Relaxed structures from a DFT study of interstitial Li at the single Shockley stacking fault (3,1) on (0001) in SiC (P63mc)

They can include metastable forms and reference structures, such as a clean host or a free molecule. Learned potentials proposed many of the starting structures, and made any amorphous part.

A guest at one site (C144LiSi144, charge +1), relaxed in r2SCAN:
289
Lattice="9.233 -5.3307 0 0 10.6614 0 -1.5388 -0.8884 30.2307" pbc="T T T"
Si 4.617 -2.666 -0.001
Si 7.695 -2.666 -0.001
Si 0.001 -0.001 -0.001
Si 3.078 -0.001 -0.001
Si 6.156 -0.001 -0.001
Si 1.54 2.665 -0.001
Si 4.617 2.665 -0.001
Si 7.695 2.665 -0.001
Si 0.001 5.33 -0.001
Si 3.078 5.33 -0.001
Si 6.156 5.33 -0.001
Si 1.54 7.995 -0.001
C 4.617 -2.666 1.894
C 7.695 -2.666 1.894
C 0.001 -0.001 1.894
C 3.078 -0.001 1.894
C 6.156 -0.001 1.894
C 1.54 2.665 1.894
C 4.617 2.665 1.894
C 7.695 2.665 1.894
C 0.001 5.33 1.894
C 3.078 5.33 1.894
C 6.156 5.33 1.894
C 1.54 7.995 1.894
Si 7.695 -4.443 2.513
Si 3.078 -1.777 2.513
Si 6.156 -1.778 2.513
Si 1.54 0.888 2.513
Si 4.617 0.888 2.513
Si 7.695 0.888 2.513
Si 0.001 3.553 2.513
Si 3.079 3.553 2.513
Si 6.156 3.553 2.513
Si 1.54 6.219 2.513
Si 4.617 6.219 2.513
Si 0.001 8.884 2.513
C 7.695 -4.443 4.406
C 3.078 -1.777 4.405
C 6.156 -1.778 4.405
C 1.54 0.888 4.406
C 4.617 0.888 4.405
C 7.695 0.888 4.405
C 0.001 3.553 4.405
C 3.079 3.553 4.405
C 6.156 3.553 4.405
C 1.539 6.219 4.405
C 4.617 6.219 4.405
C 0.001 8.884 4.406
Si 6.156 -3.554 5.03
Si 1.54 -0.889 5.03
Si 4.617 -0.889 5.029
Si 7.695 -0.889 5.029
Si 0.001 1.776 5.03
Si 3.078 1.776 5.03
Si 6.156 1.776 5.029
Si 1.54 4.442 5.029
Si 4.617 4.442 5.029
Si 7.695 4.442 5.03
Si 0.001 7.107 5.03
Si 3.078 7.107 5.029
C 6.156 -3.554 6.93
C 1.54 -0.889 6.93
C 4.617 -0.888 6.928
C 7.695 -0.889 6.928
C 0.001 1.776 6.93
C 3.079 1.776 6.93
C 6.157 1.776 6.928
C 1.54 4.441 6.928
C 4.617 4.442 6.928
C 7.695 4.442 6.93
C 0.001 7.107 6.93
C 3.078 7.107 6.928
Si 7.695 -4.443 7.545
Si 3.079 -1.778 7.543
Si 6.155 -1.777 7.544
Si 1.54 0.888 7.544
Si 4.618 0.888 7.544
Si 7.695 0.887 7.544
Si 0.001 3.554 7.543
Si 3.079 3.554 7.543
Si 6.155 3.553 7.543
Si 1.54 6.217 7.544
Si 4.616 6.219 7.544
Si 0.001 8.884 7.544
C 7.694 -4.442 9.445
C 3.08 -1.779 9.438
C 6.154 -1.776 9.439
C 1.541 0.889 9.444
C 4.619 0.889 9.439
C 7.695 0.886 9.439
C 0.001 3.555 9.438
C 3.08 3.555 9.439
C 6.154 3.552 9.439
C 1.54 6.216 9.439
C 4.615 6.219 9.439
C 0.001 8.883 9.444
Si 4.618 -2.666 10.065
Si 7.693 -2.659 10.056
Si 0.001 -0.001 10.056
Si 3.085 -0.003 10.056
Si 6.156 -0.001 10.065
Si 1.541 2.672 10.056
Si 4.616 2.664 10.065
Si 7.689 2.66 10.056
Si 0.001 5.331 10.065
Si 3.078 5.33 10.065
Si 6.149 5.328 10.056
Si 1.545 7.991 10.056
C 4.617 -2.666 11.968
C 7.69 -2.649 11.958
C 0.001 -0.001 11.964
C 3.095 -0.004 11.958
C 6.156 -0.001 11.966
C 1.545 2.681 11.958
C 4.617 2.665 11.968
C 7.683 2.652 11.958
C 0.001 5.33 11.968
C 3.078 5.33 11.966
C 6.139 5.326 11.958
C 1.551 7.982 11.958
Si 7.637 -4.409 12.54
Si 1.598 0.921 12.54
Si 0.001 8.816 12.54
Si 3.082 -1.78 12.59
Si 6.149 -1.77 12.591
Si 4.627 0.89 12.591
Si 7.692 0.878 12.591
Si 0.001 3.558 12.59
Si 3.085 3.561 12.591
Si 6.152 3.551 12.59
Si 1.543 6.209 12.591
Si 4.607 6.221 12.591
Li 0.001 -0.001 13.853
C 7.692 -4.441 14.484
C 3.096 -1.788 14.484
C 6.161 -1.778 14.483
C 1.542 0.889 14.484
C 4.614 0.883 14.483
C 7.693 0.893 14.483
C 6.138 3.543 14.484
C 0.001 3.574 14.484
C 3.073 3.553 14.483
C 1.542 6.223 14.483
C 4.62 6.214 14.483
C 0.001 8.881 14.484
Si 6.149 -3.55 15.119
Si 4.628 -0.89 15.118
Si 7.69 -0.879 15.118
Si 3.085 1.78 15.119
Si 6.15 1.768 15.118
Si 4.606 4.44 15.118
Si 1.544 4.451 15.118
Si 0.001 7.099 15.119
Si 3.085 7.098 15.118
Si 1.599 -0.923 15.163
Si 0.001 1.845 15.163
Si 7.635 4.407 15.163
C 6.157 -3.555 17.002
C 1.545 -0.893 17.02
C 4.619 -0.89 17.003
C 7.694 -0.888 17.003
C 0.001 1.783 17.02
C 3.077 1.775 17.002
C 6.155 1.775 17.003
C 1.54 4.443 17.003
C 4.615 4.441 17.003
C 7.689 4.438 17.02
C 0.001 7.109 17.002
C 3.079 7.106 17.003
Si 4.617 -2.666 17.641
Si 7.688 -2.66 17.649
Si 0 -0.001 17.645
Si 3.087 0.002 17.649
Si 6.156 -0.001 17.643
Si 1.546 2.671 17.649
Si 4.617 2.665 17.641
Si 7.693 2.656 17.649
Si 0.001 5.33 17.641
Si 3.078 5.33 17.643
Si 6.147 5.332 17.649
Si 1.542 7.986 17.649
C 4.617 -2.666 19.529
C 7.693 -2.665 19.532
C 0.001 -0.001 19.529
C 3.08 0 19.532
C 6.156 -0.001 19.529
C 1.541 2.665 19.532
C 4.617 2.665 19.529
C 7.695 2.663 19.532
C 0 5.33 19.529
C 3.078 5.33 19.53
C 6.154 5.331 19.532
C 1.539 7.993 19.532
Si 6.155 -3.554 20.168
Si 1.54 -0.89 20.166
Si 4.618 -0.89 20.166
Si 7.695 -0.888 20.166
Si 0.001 1.777 20.166
Si 3.08 1.777 20.168
Si 6.155 1.775 20.166
Si 1.54 4.443 20.166
Si 4.616 4.441 20.166
Si 7.694 4.441 20.166
Si 0.001 7.105 20.168
Si 3.079 7.106 20.167
C 6.156 -3.554 22.054
C 1.539 -0.889 22.053
C 4.617 -0.89 22.054
C 7.695 -0.889 22.054
C 0.001 1.776 22.053
C 3.078 1.776 22.054
C 6.155 1.776 22.054
C 1.539 4.442 22.054
C 4.617 4.441 22.054
C 7.695 4.441 22.053
C 0.001 7.107 22.054
C 3.079 7.107 22.054
Si 4.617 -2.666 22.683
Si 7.695 -2.666 22.682
Si 0.001 -0.001 22.682
Si 3.078 -0.001 22.682
Si 6.156 -0.001 22.683
Si 1.539 2.665 22.682
Si 4.617 2.665 22.683
Si 7.695 2.664 22.682
Si 0.001 5.33 22.683
Si 3.078 5.33 22.683
Si 6.156 5.33 22.682
Si 1.54 7.995 22.682
C 4.617 -2.666 24.566
C 7.695 -2.666 24.565
C 0.001 -0.001 24.565
C 3.078 -0.001 24.565
C 6.156 -0.001 24.565
C 1.539 2.665 24.565
C 4.617 2.665 24.566
C 7.695 2.665 24.565
C 0.001 5.33 24.566
C 3.078 5.33 24.565
C 6.156 5.33 24.565
C 1.54 7.995 24.565
Si 7.695 -4.443 25.198
Si 3.078 -1.778 25.198
Si 6.156 -1.778 25.198
Si 1.539 0.888 25.198
Si 4.617 0.888 25.198
Si 7.695 0.888 25.198
Si 0.001 3.553 25.198
Si 3.078 3.553 25.198
Si 6.156 3.553 25.198
Si 1.539 6.218 25.198
Si 4.617 6.218 25.198
Si 0.001 8.884 25.198
C 7.695 -4.443 27.09
C 3.078 -1.778 27.09
C 6.156 -1.778 27.09
C 1.539 0.888 27.09
C 4.617 0.888 27.09
C 7.695 0.888 27.09
C 0.001 3.553 27.09
C 3.078 3.553 27.09
C 6.156 3.553 27.09
C 1.54 6.218 27.09
C 4.617 6.218 27.09
C 0.001 8.884 27.09
Si 4.617 -2.666 27.713
Si 7.695 -2.666 27.713
Si 0.001 -0.001 27.713
Si 3.078 -0.001 27.713
Si 6.156 -0.001 27.713
Si 1.54 2.665 27.713
Si 4.617 2.665 27.713
Si 7.695 2.665 27.713
Si 0.001 5.33 27.713
Si 3.078 5.33 27.713
Si 6.156 5.33 27.713
Si 1.54 7.995 27.713
C 4.617 -2.666 29.601
C 7.695 -2.666 29.601
C 0.001 -0.001 29.601
C 3.078 -0.001 29.601
C 6.156 -0.001 29.601
C 1.54 2.665 29.601
C 4.617 2.665 29.601
C 7.695 2.665 29.601
C 0.001 5.33 29.601
C 3.078 5.33 29.601
C 6.156 5.33 29.601
C 1.54 7.995 29.601

A guest at one site (C144LiSi144, charge +1), relaxed in r2SCAN:
289
Lattice="9.233 -5.3307 0 0 10.6614 0 -1.5388 -0.8884 30.2307" pbc="T T T"
C 4.616 -2.665 1.891
C 7.689 -2.648 1.881
C 0 0 1.887
C 3.095 -0.003 1.881
C 6.155 0 1.889
C 1.544 2.682 1.881
C 4.617 2.666 1.891
C 7.682 2.653 1.881
C 0 5.33 1.891
C 3.078 5.331 1.889
C 6.138 5.327 1.881
C 1.551 7.983 1.881
Si 7.636 -4.408 2.463
Si 3.081 -1.779 2.513
Si 6.148 -1.769 2.514
Si 1.597 0.922 2.463
Si 4.627 0.891 2.514
Si 7.691 0.879 2.514
Si 0 3.558 2.513
Si 3.085 3.562 2.514
Si 6.152 3.552 2.513
Si 1.542 6.209 2.514
Si 4.606 6.222 2.514
Si 0 8.817 2.463
Li 0 0 3.777
C 7.691 -4.441 4.406
C 3.095 -1.787 4.406
C 6.161 -1.777 4.405
C 1.541 0.89 4.406
C 4.613 0.884 4.405
C 7.692 0.894 4.405
C 6.138 3.544 4.406
C 0 3.574 4.406
C 3.072 3.554 4.405
C 1.541 6.224 4.405
C 4.62 6.215 4.405
C 0 8.881 4.406
Si 6.148 -3.55 5.045
Si 4.627 -0.89 5.046
Si 7.691 -0.878 5.046
Si 3.084 1.781 5.045
Si 6.148 1.769 5.046
Si 4.606 4.44 5.046
Si 1.542 4.452 5.046
Si 0 7.1 5.045
Si 3.084 7.1 5.046
Si 1.597 -0.922 5.091
Si 0 1.845 5.091
Si 7.636 4.408 5.091
C 6.156 -3.554 6.934
C 4.618 -0.89 6.936
C 7.694 -0.886 6.936
C 3.076 1.776 6.933
C 6.153 1.776 6.936
C 1.538 4.444 6.936
C 4.615 4.441 6.936
C 0 7.109 6.934
C 3.079 7.107 6.936
C 1.545 -0.892 6.954
C 0 1.784 6.954
C 7.688 4.439 6.955
Si 7.689 -4.439 7.576
Si 3.088 -1.783 7.578
Si 6.157 -1.776 7.568
Si 1.544 0.891 7.575
Si 4.616 0.887 7.568
Si 7.693 0.89 7.568
Si 6.145 3.548 7.578
Si 0 3.566 7.578
Si 3.076 3.554 7.568
Si 1.54 6.22 7.568
Si 4.617 6.217 7.568
Si 0 8.878 7.576
C 6.156 -1.777 9.449
C 4.616 0.888 9.449
C 7.694 0.889 9.449
C 3.077 3.553 9.449
C 1.539 6.22 9.449
C 4.617 6.219 9.449
C 7.694 -4.442 9.452
C 3.08 -1.778 9.455
C 1.539 0.889 9.452
C 0 3.557 9.455
C 6.153 3.552 9.455
C 0 8.884 9.452
Si 4.619 -2.667 10.089
Si 7.694 -2.664 10.089
Si 0 0 10.089
Si 3.079 -0.001 10.089
Si 6.155 0 10.086
Si 1.539 2.667 10.089
Si 4.614 2.664 10.089
Si 7.693 2.664 10.089
Si 0 5.333 10.089
Si 3.077 5.331 10.086
Si 6.154 5.33 10.089
Si 1.54 7.995 10.089
C 4.617 -2.666 11.976
C 7.694 -2.665 11.976
C 0 0 11.976
C 3.078 0 11.976
C 6.155 0 11.975
C 1.539 2.665 11.976
C 4.616 2.665 11.976
C 7.694 2.665 11.976
C 0 5.332 11.976
C 3.077 5.331 11.975
C 6.155 5.331 11.976
C 1.539 7.996 11.976
Si 7.694 -4.442 12.604
Si 3.078 -1.777 12.604
Si 6.155 -1.777 12.604
Si 1.539 0.888 12.604
Si 4.616 0.888 12.604
Si 7.694 0.888 12.604
Si 0 3.554 12.604
Si 3.077 3.554 12.604
Si 6.155 3.553 12.604
Si 1.539 6.219 12.604
Si 4.616 6.219 12.604
Si 0 8.884 12.604
C 7.694 -4.442 14.488
C 3.078 -1.777 14.488
C 6.155 -1.777 14.488
C 1.539 0.888 14.488
C 4.617 0.888 14.488
C 7.694 0.888 14.488
C 0 3.554 14.488
C 3.078 3.554 14.488
C 6.155 3.554 14.488
C 1.539 6.219 14.488
C 4.616 6.219 14.488
C 0 8.884 14.488
Si 6.155 -3.554 15.116
Si 1.539 -0.888 15.116
Si 4.617 -0.888 15.116
Si 7.694 -0.888 15.116
Si 0 1.777 15.116
Si 3.078 1.777 15.116
Si 6.155 1.777 15.116
Si 1.539 4.442 15.116
Si 4.616 4.442 15.116
Si 7.694 4.442 15.116
Si 0 7.108 15.116
Si 3.078 7.108 15.116
C 6.155 -3.554 17.002
C 1.539 -0.888 17.002
C 4.617 -0.888 17.002
C 7.694 -0.888 17.002
C 0 1.777 17.002
C 3.078 1.777 17.002
C 6.155 1.777 17.002
C 1.539 4.442 17.002
C 4.617 4.442 17.002
C 7.694 4.442 17.002
C 0 7.108 17.002
C 3.078 7.108 17.002
Si 4.617 -2.665 17.632
Si 7.694 -2.665 17.632
Si 0 0 17.632
Si 3.078 0 17.632
Si 6.155 0 17.632
Si 1.539 2.666 17.632
Si 4.617 2.666 17.632
Si 7.694 2.666 17.632
Si 0 5.331 17.632
Si 3.078 5.331 17.632
Si 6.155 5.331 17.632
Si 1.539 7.996 17.632
C 4.617 -2.665 19.525
C 7.694 -2.665 19.525
C 0 0 19.525
C 3.078 0 19.525
C 6.156 0 19.525
C 1.539 2.666 19.525
C 4.617 2.666 19.525
C 7.694 2.666 19.525
C 0 5.331 19.525
C 3.078 5.331 19.525
C 6.156 5.331 19.525
C 1.539 7.996 19.525
Si 6.156 -3.554 20.152
Si 1.539 -0.888 20.152
Si 4.617 -0.888 20.152
Si 7.694 -0.888 20.152
Si 0 1.777 20.152
Si 3.078 1.777 20.152
Si 6.156 1.777 20.152
Si 1.539 4.443 20.152
Si 4.617 4.443 20.152
Si 7.694 4.443 20.152
Si 0 7.108 20.152
Si 3.078 7.108 20.152
C 6.156 -3.553 22.047
C 1.539 -0.888 22.047
C 4.617 -0.888 22.047
C 7.694 -0.888 22.047
C 0 1.777 22.047
C 3.078 1.777 22.047
C 6.156 1.777 22.047
C 1.539 4.443 22.047
C 4.617 4.443 22.047
C 7.694 4.443 22.047
C 0 7.108 22.047
C 3.078 7.108 22.047
Si 4.617 -2.665 22.667
Si 7.694 -2.665 22.667
Si 0 0 22.667
Si 3.078 0 22.667
Si 6.156 0 22.667
Si 1.539 2.666 22.667
Si 4.617 2.666 22.667
Si 7.694 2.666 22.667
Si 0 5.331 22.667
Si 3.078 5.331 22.667
Si 6.156 5.331 22.667
Si 1.539 7.996 22.667
C 4.617 -2.665 24.558
C 7.694 -2.665 24.559
C 0 0 24.559
C 3.078 0.001 24.558
C 6.156 0 24.558
C 1.539 2.666 24.558
C 4.617 2.666 24.559
C 7.694 2.666 24.559
C 0 5.331 24.558
C 3.078 5.331 24.558
C 6.156 5.331 24.559
C 1.539 7.997 24.559
Si 7.694 -4.442 25.183
Si 3.078 -1.776 25.183
Si 6.155 -1.777 25.183
Si 1.539 0.889 25.183
Si 4.617 0.889 25.183
Si 7.694 0.889 25.183
Si 0 3.554 25.183
Si 3.078 3.554 25.183
Si 6.156 3.554 25.183
Si 1.539 6.22 25.183
Si 4.617 6.22 25.183
Si 0 8.885 25.184
C 7.694 -4.442 27.084
C 3.078 -1.776 27.082
C 6.155 -1.777 27.082
C 1.539 0.889 27.083
C 4.617 0.889 27.082
C 7.694 0.889 27.083
C 0.001 3.554 27.082
C 3.078 3.555 27.082
C 6.156 3.554 27.084
C 1.539 6.219 27.082
C 4.617 6.22 27.083
C 0 8.885 27.084
Si 4.616 -2.664 27.697
Si 7.694 -2.664 27.696
Si 0.001 0.001 27.698
Si 3.079 0.001 27.697
Si 6.156 -0.001 27.697
Si 1.54 2.667 27.697
Si 4.616 2.665 27.696
Si 7.694 2.665 27.698
Si 0 5.33 27.697
Si 3.077 5.332 27.697
Si 6.155 5.331 27.698
Si 1.54 7.996 27.696
C 4.615 -2.664 29.592
C 7.694 -2.663 29.592
C 0.001 0.001 29.598
C 3.08 0.001 29.592
C 6.155 -0.002 29.592
C 1.541 2.667 29.592
C 4.615 2.665 29.592
C 7.694 2.664 29.598
C 0 5.329 29.592
C 3.076 5.332 29.592
C 6.154 5.332 29.598
C 1.541 7.995 29.592
Si 3.079 -3.554 30.219
Si 6.154 -3.546 30.21
Si -1.539 -0.888 30.21
Si 1.546 -0.89 30.21
Si 4.617 -0.888 30.218
Si 0.002 1.784 30.21
Si 3.077 1.777 30.219
Si 6.15 1.772 30.21
Si -1.539 4.444 30.219
Si 1.539 4.443 30.218
Si 4.61 4.44 30.21
Si 0.006 7.103 30.21

A guest at one site (C144LiSi144, charge +1), relaxed in r2SCAN:
289
Lattice="9.233 -5.3307 0 0 10.6614 0 -1.5388 -0.8884 30.2307" pbc="T T T"
Si 4.617 -2.666 0.002
Si 7.695 -2.666 0.002
Si 0 -0.001 0.001
Si 3.078 -0.001 0.001
Si 6.156 -0.001 0.002
Si 1.539 2.664 0.001
Si 4.617 2.664 0.002
Si 7.695 2.664 0.002
Si 0.001 5.33 0.002
Si 3.078 5.33 0.002
Si 6.156 5.33 0.002
Si 1.539 7.995 0.002
C 4.617 -2.666 1.896
C 7.695 -2.666 1.896
C 0 -0.001 1.895
C 3.078 -0.001 1.895
C 6.156 -0.001 1.896
C 1.539 2.664 1.895
C 4.617 2.664 1.896
C 7.695 2.664 1.896
C 0 5.33 1.896
C 3.078 5.33 1.896
C 6.156 5.33 1.896
C 1.539 7.995 1.895
Si 7.695 -4.443 2.516
Si 3.078 -1.778 2.516
Si 6.156 -1.778 2.516
Si 1.539 0.887 2.516
Si 4.617 0.887 2.516
Si 7.695 0.888 2.516
Si 0 3.553 2.516
Si 3.078 3.553 2.516
Si 6.156 3.553 2.516
Si 1.539 6.218 2.516
Si 4.617 6.218 2.516
Si 0 8.884 2.516
C 7.695 -4.443 4.407
C 3.078 -1.778 4.406
C 6.156 -1.778 4.406
C 1.539 0.887 4.407
C 4.617 0.887 4.406
C 7.695 0.888 4.406
C 0 3.553 4.406
C 3.078 3.553 4.406
C 6.156 3.553 4.406
C 1.539 6.218 4.406
C 4.617 6.218 4.406
C 0 8.884 4.407
Si 6.156 -3.555 5.032
Si 1.539 -0.889 5.033
Si 4.617 -0.89 5.032
Si 7.695 -0.889 5.032
Si 0 1.776 5.033
Si 3.078 1.776 5.032
Si 6.156 1.776 5.032
Si 1.539 4.441 5.032
Si 4.617 4.441 5.032
Si 7.695 4.441 5.033
Si 0 7.107 5.032
Si 3.078 7.107 5.032
C 6.156 -3.555 6.93
C 1.54 -0.89 6.931
C 4.617 -0.89 6.93
C 7.695 -0.889 6.93
C 0 1.776 6.931
C 3.078 1.776 6.93
C 6.155 1.776 6.93
C 1.539 4.442 6.93
C 4.617 4.441 6.93
C 7.694 4.441 6.931
C 0 7.107 6.93
C 3.079 7.107 6.93
Si 7.695 -4.443 7.547
Si 3.079 -1.778 7.547
Si 6.157 -1.778 7.546
Si 1.539 0.887 7.547
Si 4.617 0.887 7.546
Si 7.694 0.888 7.546
Si 0.001 3.553 7.547
Si 3.077 3.553 7.546
Si 6.155 3.553 7.547
Si 1.54 6.219 7.546
Si 4.617 6.217 7.546
Si 0.001 8.883 7.547
C 7.695 -4.443 9.442
C 3.08 -1.779 9.442
C 6.157 -1.777 9.44
C 1.539 0.887 9.442
C 4.616 0.886 9.44
C 7.693 0.889 9.44
C 0 3.554 9.442
C 3.076 3.553 9.44
C 6.154 3.552 9.442
C 1.54 6.219 9.44
C 4.617 6.217 9.44
C 0 8.884 9.442
Si 4.621 -2.669 10.06
Si 7.695 -2.666 10.063
Si 0.001 -0.001 10.064
Si 3.078 -0.001 10.063
Si 6.156 -0.001 10.065
Si 1.539 2.664 10.063
Si 4.613 2.662 10.06
Si 7.695 2.665 10.063
Si 0.001 5.334 10.06
Si 3.078 5.33 10.065
Si 6.156 5.33 10.063
Si 1.539 7.995 10.063
C 4.627 -2.672 11.959
C 7.698 -2.666 11.967
C 0.001 -0.001 11.965
C 3.077 -0.004 11.967
C 6.156 -0.001 11.967
C 1.537 2.665 11.967
C 4.607 2.659 11.959
C 7.693 2.667 11.967
C 0.001 5.341 11.959
C 3.078 5.33 11.967
C 6.157 5.327 11.967
C 1.541 7.997 11.967
Si 7.697 -4.445 12.581
Si 3.093 -1.786 12.559
Si 6.16 -1.778 12.584
Si 1.537 0.886 12.581
Si 4.615 0.884 12.584
Si 7.692 0.891 12.584
Si 6.141 3.544 12.559
Si 0.001 3.57 12.559
Si 3.074 3.553 12.584
Si 1.542 6.222 12.584
Si 4.619 6.214 12.584
Si 0.001 8.887 12.581
C 7.708 -4.451 14.49
C 3.139 -1.813 14.455
C 6.17 -1.781 14.48
C 1.527 0.88 14.49
C 4.608 0.877 14.48
C 7.69 0.901 14.48
C 6.096 3.518 14.455
C 0.001 3.623 14.455
C 3.064 3.55 14.48
C 1.544 6.232 14.48
C 4.627 6.207 14.48
C 0.001 8.899 14.49
Si 6.159 -3.556 15.114
Si 1.66 -0.959 15.057
Si 4.643 -0.893 15.11
Si 7.685 -0.865 15.11
Si 3.076 1.774 15.114
Si 6.14 1.755 15.11
Si 0.001 1.915 15.057
Si 4.591 4.438 15.11
Si 7.574 4.372 15.057
Si 1.55 4.466 15.11
Si 0.001 7.11 15.114
Si 3.095 7.086 15.11
Li 0.001 -0.001 15.749
C 6.156 -3.555 17
C 1.529 -0.883 16.989
C 4.617 -0.891 16.997
C 7.696 -0.889 16.997
C 0.001 1.763 16.989
C 3.078 1.776 17
C 6.155 1.777 16.997
C 1.538 4.442 16.997
C 4.617 4.44 16.997
C 7.706 4.448 16.989
C 0.001 7.107 17
C 3.08 7.108 16.997
Si 4.618 -2.667 17.637
Si 7.692 -2.665 17.635
Si 3.081 0.001 17.635
Si 6.156 -0.001 17.637
Si 1.542 2.666 17.635
Si 4.616 2.664 17.637
Si 7.695 2.661 17.635
Si 0.001 5.331 17.637
Si 3.078 5.33 17.637
Si 6.154 5.332 17.635
Si 1.539 7.992 17.635
Si 0.001 -0.001 17.785
C 4.618 -2.667 19.526
C 7.697 -2.667 19.527
C 3.076 -0.002 19.527
C 6.156 -0.001 19.525
C 1.537 2.664 19.527
C 4.616 2.664 19.526
C 7.695 2.667 19.527
C 0.001 5.331 19.526
C 3.078 5.33 19.525
C 6.158 5.329 19.527
C 1.54 7.998 19.526
C 0.001 -0.001 19.599
Si 6.156 -3.554 20.164
Si 1.557 -0.899 20.187
Si 4.619 -0.89 20.163
Si 7.695 -0.887 20.163
Si 0.001 1.796 20.187
Si 3.079 1.776 20.164
Si 6.154 1.775 20.163
Si 1.54 4.443 20.163
Si 4.615 4.441 20.163
Si 7.678 4.432 20.187
Si 0.001 7.106 20.164
Si 3.08 7.106 20.163
C 6.157 -3.555 22.053
C 1.543 -0.891 22.065
C 4.617 -0.889 22.051
C 7.695 -0.889 22.051
C 0.001 1.78 22.065
C 3.078 1.776 22.053
C 6.156 1.776 22.051
C 1.54 4.442 22.051
C 4.617 4.442 22.051
C 7.691 4.439 22.065
C 0.001 7.108 22.053
C 3.078 7.107 22.051
Si 4.617 -2.666 22.682
Si 7.692 -2.663 22.687
Si 0.001 -0.001 22.689
Si 3.082 0 22.687
Si 6.156 -0.001 22.682
Si 1.542 2.667 22.687
Si 4.617 2.665 22.682
Si 7.694 2.661 22.687
Si 0.001 5.33 22.682
Si 3.078 5.33 22.682
Si 6.153 5.331 22.687
Si 1.54 7.992 22.687
C 4.617 -2.666 24.565
C 7.694 -2.665 24.568
C 0.001 -0.001 24.569
C 3.079 0 24.568
C 6.156 -0.001 24.565
C 1.541 2.665 24.568
C 4.617 2.665 24.565
C 7.695 2.663 24.568
C 0.001 5.33 24.565
C 3.078 5.33 24.565
C 6.155 5.331 24.568
C 1.54 7.994 24.568
Si 7.694 -4.443 25.202
Si 3.079 -1.778 25.201
Si 6.155 -1.777 25.201
Si 1.54 0.888 25.202
Si 4.618 0.888 25.201
Si 7.695 0.887 25.201
Si 0.001 3.553 25.201
Si 3.079 3.554 25.201
Si 6.156 3.553 25.201
Si 1.539 6.217 25.201
Si 4.616 6.219 25.201
Si 0.001 8.883 25.202
C 7.695 -4.443 27.091
C 3.078 -1.778 27.091
C 6.155 -1.777 27.091
C 1.54 0.888 27.091
C 4.618 0.888 27.091
C 7.695 0.887 27.091
C 0.001 3.553 27.091
C 3.079 3.553 27.091
C 6.156 3.553 27.091
C 1.539 6.218 27.091
C 4.617 6.219 27.091
C 0.001 8.883 27.091
Si 4.617 -2.666 27.716
Si 7.695 -2.666 27.716
Si 0.001 -0.001 27.716
Si 3.079 -0.001 27.716
Si 6.156 -0.001 27.716
Si 1.54 2.665 27.716
Si 4.617 2.665 27.716
Si 7.695 2.664 27.716
Si 0.001 5.33 27.716
Si 3.078 5.33 27.716
Si 6.156 5.33 27.716
Si 1.54 7.995 27.716
C 4.617 -2.666 29.602
C 7.695 -2.666 29.602
C 0.001 -0.001 29.602
C 3.078 -0.001 29.602
C 6.156 -0.001 29.602
C 1.539 2.665 29.602
C 4.617 2.664 29.602
C 7.695 2.664 29.602
C 0.001 5.33 29.602
C 3.078 5.33 29.602
C 6.156 5.33 29.602
C 1.539 7.995 29.602
